Relaxed structures: R-3c LaCuO3(11-20) on Fm-3m Au(111)

2 cells of LaCuO3(11-20) on 11 of Au(111), with [2-201] along [2-31]; the film is strained by +0.8% and −3.8% in the plane and +1.4% along its normal. The learned potential PET-MAD placed the film on the substrate, for up to three pairs of terminations. DFT then relaxed up to 6 Å on each side of the interface, with the rest of the substrate held and the rest of the film rigid, and the same atoms of each slab alone.

The interface (55 Au, 20 Cu, 20 La and 60 O atoms), relaxed in r2SCAN+rVV10:
155
Lattice="-1.4537 7.5535 0 -10.1757 -2.5178 0 0 0 38.4" pbc="T T F"
Au -10.174 -0.842 6.849
Au -7.267 -0.842 6.849
Au -4.36 -0.842 6.849
Au -8.721 1.676 6.849
Au -5.813 1.676 6.849
Au -2.906 1.676 6.849
Au -10.174 4.194 6.849
Au -7.267 4.194 6.849
Au -4.36 4.194 6.849
Au -1.452 4.194 6.849
Au -2.906 6.712 6.849
Au -8.722 -0.004 9.277
Au -5.814 -0.004 9.277
Au -2.907 -0.004 9.277
Au -10.176 2.514 9.277
Au -7.268 2.514 9.277
Au -4.361 2.514 9.277
Au -1.454 2.514 9.277
Au -8.722 5.032 9.277
Au -5.814 5.032 9.277
Au -2.907 5.032 9.277
Au -1.454 7.549 9.277
Au -8.722 -1.679 11.648
Au -10.176 0.839 11.648
Au -7.268 0.839 11.648
Au -4.361 0.839 11.648
Au -1.454 0.839 11.648
Au -8.722 3.357 11.648
Au -5.815 3.357 11.648
Au -2.907 3.357 11.648
Au -7.268 5.875 11.648
Au -4.361 5.875 11.648
Au -1.454 5.875 11.648
Au -10.167 -0.863 13.972
Au -7.27 -0.871 14.026
Au -4.38 -0.823 14.001
Au -8.755 1.63 13.991
Au -5.77 1.697 13.961
Au -2.914 1.741 14.037
Au -10.151 4.126 14.006
Au -7.246 4.21 13.957
Au -4.357 4.21 14.021
Au -2.922 6.739 13.959
Au -1.45 4.215 14.095
Au -7.27 2.522 16.188
Au -2.974 0.05 16.331
Au -5.8 0.057 16.32
Au -1.464 2.402 16.325
Au -11.566 4.971 16.295
Au -8.727 5.011 16.322
Au -2.899 5.132 16.318
Au -8.678 -0.052 16.409
Au -5.867 5.101 16.404
Au -10.141 2.376 16.516
Au -4.387 2.675 16.495
O -5.976 0.782 18.335
O -8.522 4.333 18.337
O -3.362 5.556 18.35
O -0.954 2.079 18.357
O -9.844 1.979 18.791
O -4.657 3.138 18.8
Cu -9.516 0.055 19.247
Cu -4.98 5.063 19.244
Cu -4.404 1.263 19.299
Cu -10.093 3.854 19.302
La -7.244 2.56 19.48
O -9.077 -1.835 19.597
La -6.522 -1.217 19.556
O -3.965 -0.6 19.591
La -1.433 0.039 19.562
La -2.163 3.816 19.56
O -8.133 0.557 20.446
O -6.362 4.566 20.45
O -3.04 1.764 20.516
O -1.279 5.867 20.516
O -10.615 -0.08 21.045
O -5.55 1.173 21.037
O -8.944 3.949 21.037
O -3.879 5.205 21.043
O -6.52 -1.215 21.948
O -1.43 0.043 21.965
La -9.066 -1.847 22.17
La -3.974 -0.585 22.168
Cu -6.904 0.677 22.204
La -9.786 1.935 22.245
Cu -1.809 1.932 22.214
La -4.709 3.187 22.245
Cu -7.59 4.446 22.204
Cu -2.51 5.707 22.214
O -7.248 2.561 22.435
O -2.162 3.819 22.42
O -8.28 0.144 23.386
O -3.189 1.404 23.398
O -11.304 3.715 23.399
O -6.214 4.977 23.386
O -5.724 0.789 23.79
O -0.639 2.049 23.792
O -8.77 4.335 23.789
O -3.679 5.593 23.791
O -9.79 1.932 24.701
O -4.702 3.191 24.701
La -6.52 -1.215 24.984
Cu -9.427 0.044 24.98
La -1.432 0.044 24.984
Cu -4.339 1.302 24.98
La -7.247 2.562 24.977
Cu -10.154 3.82 24.981
La -2.16 3.821 24.977
Cu -5.066 5.079 24.981
O -9.064 -1.845 25.261
O -3.976 -0.586 25.261
O -8.052 0.58 26.219
O -2.964 1.839 26.219
O -6.437 4.542 26.221
O -1.349 5.801 26.221
O -10.591 -0.045 26.544
O -5.504 1.214 26.544
O -8.987 3.906 26.542
O -3.899 5.165 26.542
O -6.518 -1.215 27.481
O -1.431 0.044 27.481
Cu -6.862 0.678 27.741
Cu -1.774 1.937 27.741
Cu -7.632 4.442 27.741
Cu -2.544 5.701 27.741
La -9.066 -1.846 27.764
La -3.978 -0.588 27.764
La -9.793 1.931 27.786
La -4.705 3.189 27.786
O -7.244 2.562 28.031
O -2.156 3.821 28.031
O -8.24 0.176 28.847
O -3.152 1.435 28.847
O -11.34 3.688 28.847
O -6.252 4.947 28.847
O -5.659 0.813 29.43
O -0.571 2.072 29.43
O -8.835 4.299 29.428
O -3.748 5.558 29.428
O -9.789 1.93 30.314
O -4.701 3.189 30.314
Cu -9.308 0.047 30.55
Cu -4.22 1.306 30.55
La -7.249 2.557 30.51
Cu -10.276 3.811 30.547
La -2.161 3.815 30.51
Cu -5.188 5.07 30.547
La -6.523 -1.22 30.588
La -1.436 0.039 30.588
O -9.057 -1.845 30.84
O -3.97 -0.586 30.84
O -7.808 0.514 31.544
O -2.72 1.773 31.544
O -6.691 4.605 31.538
O -1.603 5.864 31.538

The strained slab of R-3c LaCuO3(11-20) alone (20 Cu, 20 La and 60 O atoms), relaxed in r2SCAN+rVV10:
100
Lattice="-1.4537 7.5535 0 -10.1757 -2.5178 0 0 0 26.88" pbc="T T F"
O -5.944 0.842 6.872
O -0.857 2.101 6.872
O -8.555 4.282 6.872
O -3.467 5.541 6.872
O -9.79 1.934 7.629
O -4.702 3.192 7.63
La -7.25 2.561 7.827
La -2.163 3.819 7.829
La -6.523 -1.216 7.917
Cu -9.549 0.033 7.87
La -1.435 0.043 7.918
Cu -4.46 1.291 7.869
Cu -10.039 3.832 7.87
Cu -4.951 5.091 7.87
O -9.069 -1.845 8.104
O -3.981 -0.586 8.104
O -8.096 0.507 8.992
O -3.008 1.764 8.993
O -6.402 4.613 8.992
O -1.314 5.872 8.992
O -10.61 -0.115 9.572
O -5.522 1.144 9.572
O -8.977 3.987 9.572
O -3.889 5.247 9.572
O -6.52 -1.212 10.418
O -1.432 0.047 10.419
La -9.066 -1.842 10.626
La -3.978 -0.582 10.626
La -9.793 1.935 10.634
La -4.706 3.194 10.634
Cu -6.908 0.669 10.686
Cu -1.82 1.927 10.686
Cu -7.589 4.46 10.685
Cu -2.502 5.719 10.686
O -7.251 2.564 10.919
O -2.164 3.822 10.918
O -8.287 0.141 11.869
O -3.199 1.401 11.869
O -11.297 3.725 11.869
O -6.209 4.985 11.868
O -5.748 0.785 12.252
O -0.661 2.044 12.252
O -8.749 4.346 12.252
O -3.661 5.605 12.252
O -9.791 1.936 13.151
O -4.704 3.195 13.151
La -6.522 -1.211 13.433
Cu -9.428 0.047 13.43
La -1.434 0.047 13.433
Cu -4.34 1.306 13.43
La -7.249 2.566 13.426
Cu -10.155 3.824 13.43
La -2.161 3.825 13.426
Cu -5.067 5.083 13.43
O -9.066 -1.841 13.71
O -3.978 -0.582 13.71
O -8.054 0.584 14.669
O -2.966 1.843 14.669
O -6.439 4.546 14.67
O -1.351 5.805 14.67
O -10.593 -0.041 14.993
O -5.505 1.218 14.993
O -8.988 3.91 14.991
O -3.9 5.169 14.991
O -6.52 -1.211 15.93
O -1.432 0.048 15.93
La -9.067 -1.843 16.214
La -3.979 -0.584 16.214
Cu -6.863 0.682 16.191
La -9.794 1.934 16.236
Cu -1.775 1.941 16.191
La -4.706 3.193 16.236
Cu -7.634 4.446 16.191
Cu -2.546 5.705 16.191
O -7.245 2.565 16.48
O -2.158 3.824 16.48
O -8.241 0.18 17.296
O -3.153 1.439 17.296
O -11.341 3.692 17.297
O -6.254 4.95 17.297
O -5.66 0.817 17.88
O -0.572 2.076 17.88
O -8.837 4.303 17.878
O -3.749 5.562 17.878
O -9.79 1.934 18.764
O -4.702 3.193 18.764
La -6.525 -1.216 19.038
La -1.437 0.043 19.038
Cu -9.309 0.051 18.999
Cu -4.221 1.31 18.999
La -7.251 2.56 18.959
Cu -10.277 3.815 18.996
La -2.163 3.819 18.959
Cu -5.19 5.074 18.996
O -9.059 -1.841 19.289
O -3.971 -0.582 19.289
O -7.809 0.518 19.993
O -2.721 1.776 19.993
O -6.692 4.609 19.987
O -1.604 5.868 19.987

The interface (55 Au, 20 Cu, 20 La and 60 O atoms), relaxed in r2SCAN+rVV10:
155
Lattice="-1.4537 7.5535 0 -10.1757 -2.5178 0 0 0 38.4" pbc="T T F"
Au -10.174 -0.842 6.844
Au -7.267 -0.842 6.844
Au -4.36 -0.842 6.844
Au -8.721 1.676 6.844
Au -5.813 1.676 6.844
Au -2.906 1.676 6.844
Au -10.174 4.194 6.844
Au -7.267 4.194 6.844
Au -4.36 4.194 6.844
Au -1.452 4.194 6.844
Au -2.906 6.712 6.844
Au -8.722 -0.004 9.272
Au -5.814 -0.004 9.272
Au -2.907 -0.004 9.272
Au -10.176 2.514 9.272
Au -7.268 2.514 9.272
Au -4.361 2.514 9.272
Au -1.454 2.514 9.272
Au -8.722 5.032 9.272
Au -5.814 5.032 9.272
Au -2.907 5.032 9.272
Au -1.454 7.549 9.272
Au -8.722 -1.679 11.643
Au -10.176 0.839 11.643
Au -7.268 0.839 11.643
Au -4.361 0.839 11.643
Au -1.454 0.839 11.643
Au -8.722 3.357 11.643
Au -5.815 3.357 11.643
Au -2.907 3.357 11.643
Au -7.268 5.875 11.643
Au -4.361 5.875 11.643
Au -1.454 5.875 11.643
Au -2.897 1.693 13.943
Au -4.401 -0.88 13.971
Au -10.188 -0.844 14.013
Au -5.812 1.613 13.997
Au -8.752 1.708 13.961
Au -10.215 4.235 14.005
Au -7.278 4.192 14.008
Au -4.369 4.161 14.023
Au -1.464 4.208 14.007
Au -2.893 6.709 13.982
Au -7.285 -0.833 14.069
Au -2.962 -0.004 16.177
Au -8.777 0.048 16.285
Au -7.266 2.43 16.318
Au -10.298 2.549 16.332
Au -4.402 2.455 16.295
Au -8.768 4.959 16.343
Au -1.571 2.649 16.426
Au -5.913 4.904 16.351
Au -2.904 5.129 16.415
Au -5.849 -0.139 16.5
Au -0.195 0.172 16.483
O -9.729 4.063 18.181
O -4.705 5.372 18.168
O -9.067 0.456 18.339
O -4.047 1.758 18.303
O -5.49 -0.602 18.739
O -0.323 0.565 18.762
Cu -0.516 2.506 19.22
Cu -1.218 6.296 19.246
Cu -5.62 1.273 19.275
Cu -6.31 5.085 19.27
La -7.879 -1.299 19.523
La -2.785 -0.017 19.484
La -3.467 3.77 19.537
La -8.542 2.494 19.555
O -6.032 3.139 19.598
O -0.929 4.399 19.569
O -1.861 2.019 20.429
O -6.936 0.756 20.504
O -7.623 4.9 20.634
O -2.549 6.14 20.6
O -5.109 5.612 20.836
O -10.199 4.314 20.859
O -9.507 0.103 21.013
O -4.398 1.358 21.009
O -8.563 2.511 21.938
O -3.48 3.769 21.92
La -5.266 -0.627 22.228
Cu -8.15 0.629 22.186
La -0.177 0.628 22.227
Cu -3.054 1.891 22.175
La -5.977 3.164 22.167
Cu -8.893 4.417 22.183
La -0.89 4.427 22.152
Cu -3.806 5.683 22.171
O -7.733 -1.238 22.417
O -2.627 0.031 22.42
O -6.8 1.194 23.372
O -1.708 2.459 23.358
O -10.233 3.894 23.512
O -5.144 5.154 23.508
O -7.664 4.478 23.613
O -2.574 5.734 23.604
O -9.352 0.498 23.743
O -4.266 1.756 23.742
O -5.263 -0.63 24.673
O -0.175 0.629 24.673
La -7.805 -1.261 24.948
La -2.717 -0.002 24.948
Cu -5.626 1.258 24.952
La -8.533 2.517 24.955
Cu -0.538 2.517 24.952
La -3.445 3.776 24.955
Cu -6.353 5.035 24.952
Cu -1.265 6.294 24.952
O -5.989 3.147 25.232
O -0.901 4.406 25.232
O -7 0.721 26.191
O -1.913 1.98 26.191
O -10.069 4.313 26.192
O -4.981 5.572 26.192
O -9.52 0.088 26.406
O -4.432 1.347 26.406
O -7.527 4.988 26.507
O -2.439 6.247 26.507
O -8.488 2.535 27.434
O -3.4 3.794 27.434
Cu -8.162 0.639 27.686
Cu -3.074 1.898 27.686
La -6.017 3.153 27.743
Cu -8.874 4.424 27.702
La -0.929 4.412 27.743
Cu -3.786 5.683 27.702
La -5.271 -0.602 27.757
La -0.183 0.657 27.757
O -7.815 -1.25 27.983
O -2.727 0.009 27.983
O -10.262 3.933 28.823
O -5.174 5.192 28.823
O -9.465 0.531 28.966
O -4.377 1.79 28.966
O -6.88 1.126 29.175
O -1.792 2.385 29.175
O -7.69 4.518 29.347
O -2.602 5.777 29.347
O -5.378 -0.655 30.314
O -0.29 0.603 30.314
La -7.891 -1.345 30.467
La -2.803 -0.086 30.467
Cu -10.639 0.039 30.51
Cu -5.551 1.298 30.51
La -8.627 2.442 30.528
La -3.539 3.701 30.528
Cu -6.307 5.013 30.512
Cu -1.219 6.272 30.512
O -6.123 3.115 30.755
O -1.035 4.374 30.755
O -9.089 0.313 31.54
O -4.001 1.572 31.54
O -9.862 4.185 31.485
O -4.774 5.443 31.485

The strained slab of R-3c LaCuO3(11-20) alone (20 Cu, 20 La and 60 O atoms), relaxed in r2SCAN+rVV10:
100
Lattice="-1.4537 7.5535 0 -10.1757 -2.5178 0 0 0 26.88" pbc="T T F"
O -9.842 4.104 6.823
O -4.754 5.364 6.824
O -9.14 0.415 6.883
O -4.052 1.674 6.884
O -5.393 -0.656 7.679
O -0.303 0.603 7.689
La -7.89 -1.317 7.855
La -2.802 -0.058 7.856
Cu -10.649 -0.008 7.852
Cu -5.56 1.25 7.853
La -8.604 2.458 7.912
La -3.516 3.718 7.912
Cu -11.351 3.819 7.852
Cu -6.263 5.079 7.853
O -6.067 3.131 8.056
O -0.979 4.39 8.055
O -6.955 0.807 9.011
O -1.867 2.069 9.011
O -7.608 4.855 9.156
O -2.52 6.111 9.156
O -10.187 4.311 9.417
O -5.099 5.573 9.417
O -9.512 0.154 9.559
O -4.424 1.411 9.559
O -8.587 2.515 10.405
O -3.501 3.774 10.405
La -5.299 -0.624 10.631
La -0.21 0.635 10.629
La -6.005 3.176 10.614
La -0.918 4.436 10.613
Cu -8.157 0.65 10.694
Cu -3.069 1.909 10.694
Cu -8.895 4.415 10.695
Cu -3.807 5.675 10.695
O -7.744 -1.231 10.94
O -2.654 0.029 10.94
O -6.811 1.219 11.88
O -1.724 2.479 11.88
O -10.234 3.89 12.013
O -5.147 5.15 12.013
O -7.675 4.478 12.131
O -2.587 5.736 12.131
O -9.355 0.51 12.244
O -4.267 1.768 12.244
O -5.271 -0.625 13.158
O -0.183 0.634 13.158
La -7.814 -1.256 13.434
La -2.726 0.003 13.434
Cu -5.635 1.263 13.437
La -8.541 2.522 13.441
Cu -0.547 2.522 13.437
La -3.453 3.781 13.441
Cu -6.361 5.04 13.438
Cu -1.273 6.299 13.438
O -5.997 3.152 13.718
O -0.909 4.411 13.718
O -7.009 0.726 14.677
O -1.921 1.985 14.677
O -10.078 4.318 14.678
O -4.99 5.577 14.678
O -9.529 0.093 14.892
O -4.441 1.352 14.892
O -7.535 4.993 14.992
O -2.447 6.252 14.992
O -8.497 2.54 15.92
O -3.409 3.799 15.92
La -5.279 -0.597 16.242
Cu -8.17 0.644 16.172
La -0.191 0.662 16.242
Cu -3.082 1.903 16.172
La -6.026 3.158 16.228
Cu -8.883 4.429 16.187
La -0.938 4.417 16.228
Cu -3.795 5.688 16.187
O -7.824 -1.245 16.469
O -2.736 0.014 16.469
O -10.27 3.938 17.308
O -5.182 5.197 17.308
O -9.473 0.536 17.452
O -4.386 1.795 17.452
O -6.888 1.132 17.661
O -1.801 2.39 17.661
O -7.699 4.523 17.832
O -2.611 5.782 17.832
O -5.387 -0.65 18.799
O -0.299 0.609 18.799
La -7.9 -1.34 18.953
La -2.812 -0.081 18.953
Cu -10.648 0.044 18.996
Cu -5.56 1.303 18.996
La -8.636 2.447 19.014
La -3.548 3.706 19.014
Cu -6.315 5.018 18.997
Cu -1.228 6.277 18.997
O -6.132 3.12 19.241
O -1.044 4.379 19.241
O -9.097 0.318 20.026
O -4.009 1.577 20.026
O -9.87 4.19 19.971
O -4.782 5.449 19.971
